Relaxed crystal structures

MnPd2Au2 (C2/m), relaxed in r2SCAN:
{"group": "I2/m", "cell": {"a": 6.325, "b": 3.993, "c": 6.314, "beta": 89.64}, "sites": [["Mn", "2a", 0, 0, 0], ["Au", "4i", 0.2015, 0, 0.4037], ["Pd", "4i", 0.5997, 0, 0.2042]]}

Ni2MnTe2 (P-3m1), relaxed in r2SCAN:
{"group": "P-3m1", "cell": {"a": 3.981, "c": 7.054}, "sites": [["Mn", "1a", 0, 0, 0], ["Ni", "2d", "1/3", "2/3", 0.5993], ["Te", "2d", "1/3", "2/3", 0.2432]]}

Cu2MnTe2 (P-3m1), relaxed in r2SCAN:
{"group": "P-3m1", "cell": {"a": 4.159, "c": 7.104}, "sites": [["Mn", "1a", 0, 0, 0], ["Cu", "2d", "1/3", "2/3", 0.5923], ["Te", "2d", "1/3", "2/3", 0.2322]]}

MnAg2Au2 (C2/m), relaxed in r2SCAN:
{"group": "I2/m", "cell": {"a": 6.429, "b": 3.994, "c": 6.611, "beta": 92.19}, "sites": [["Mn", "2a", 0, 0, 0], ["Au", "4i", 0.2098, 0, 0.401], ["Ag", "4i", 0.602, 0, 0.198]]}

MnPd2Pt2 (C2/m), relaxed in r2SCAN:
{"group": "I2/m", "cell": {"a": 6.193, "b": 3.944, "c": 6.137, "beta": 89.55}, "sites": [["Mn", "2a", 0, 0, 0], ["Pt", "4i", 0.2002, 0, 0.3964], ["Pd", "4i", 0.6025, 0, 0.1993]]}

MnZn2As2 (P-3m1), relaxed in r2SCAN:
{"group": "P-3m1", "cell": {"a": 4.033, "c": 6.604}, "sites": [["Mn", "1a", 0, 0, 0], ["Zn", "2d", "1/3", "2/3", 0.6264], ["As", "2d", "1/3", "2/3", 0.2331]]}

MnZn2As2 (R-3m), relaxed in r2SCAN:
{"group": "R-3m", "cell": {"a": 4.028, "c": 39.81}, "sites": [["Mn", "6c", 0, 0, 0.0813], ["Zn", "6c", 0, 0, 0.148], ["Zn", "6c", 0, 0, 0.3124], ["As", "6c", 0, 0, 0.2119], ["As", "6c", 0, 0, 0.3777]]}

MnAl2Ge2 (P-3m1), relaxed in r2SCAN:
{"group": "P-3m1", "cell": {"a": 4.07, "c": 6.535}, "sites": [["Mn", "1a", 0, 0, 0], ["Al", "2d", "1/3", "2/3", 0.6344], ["Ge", "2d", "1/3", "2/3", 0.2295]]}

MnZn2As2 (Ibam), relaxed in r2SCAN:
{"group": "Ibam", "cell": {"a": 5.879, "b": 11.835, "c": 5.873}, "sites": [["Mn", "4a", 0, 0, 0.25], ["Zn", "8g", 0, 0.2509, 0.25], ["As", "8j", 0.248, 0.1246, 0]]}

MnZn2As2 (P42/nmc), relaxed in r2SCAN:
{"group": "P4_2/nmc", "origin": 1, "cell": {"a": 8.276, "c": 11.79}, "sites": [["Mn", "8g", 0, 0.2527, 0.6311], ["Zn", "8g", 0, 0.2323, 0.1185], ["Zn", "8g", 0, 0.2652, 0.3818], ["As", "4c", 0, 0, 0.2512], ["As", "4d", 0, 0.5, 0.2494], ["As", "8f", 0.2486, 0.2486, 0]]}

MnZn2As2 (Ima2), relaxed in r2SCAN:
{"group": "Ima2", "cell": {"a": 8.246, "b": 8.299, "c": 11.673}, "sites": [["Mn", "4a", 0, 0, 0], ["Mn", "4b", 0.25, 0.2451, 0.2465], ["Zn", "4a", 0, 0, 0.2549], ["Zn", "4a", 0, 0, 0.7347], ["Zn", "4b", 0.25, 0.2315, 0.4955], ["Zn", "4b", 0.25, 0.7297, 0.9969], ["As", "4b", 0.25, 0.5022, 0.3679], ["As", "4b", 0.25, 0.5032, 0.869], ["As", "8c", 0.0021, 0.7489, 0.6205]]}
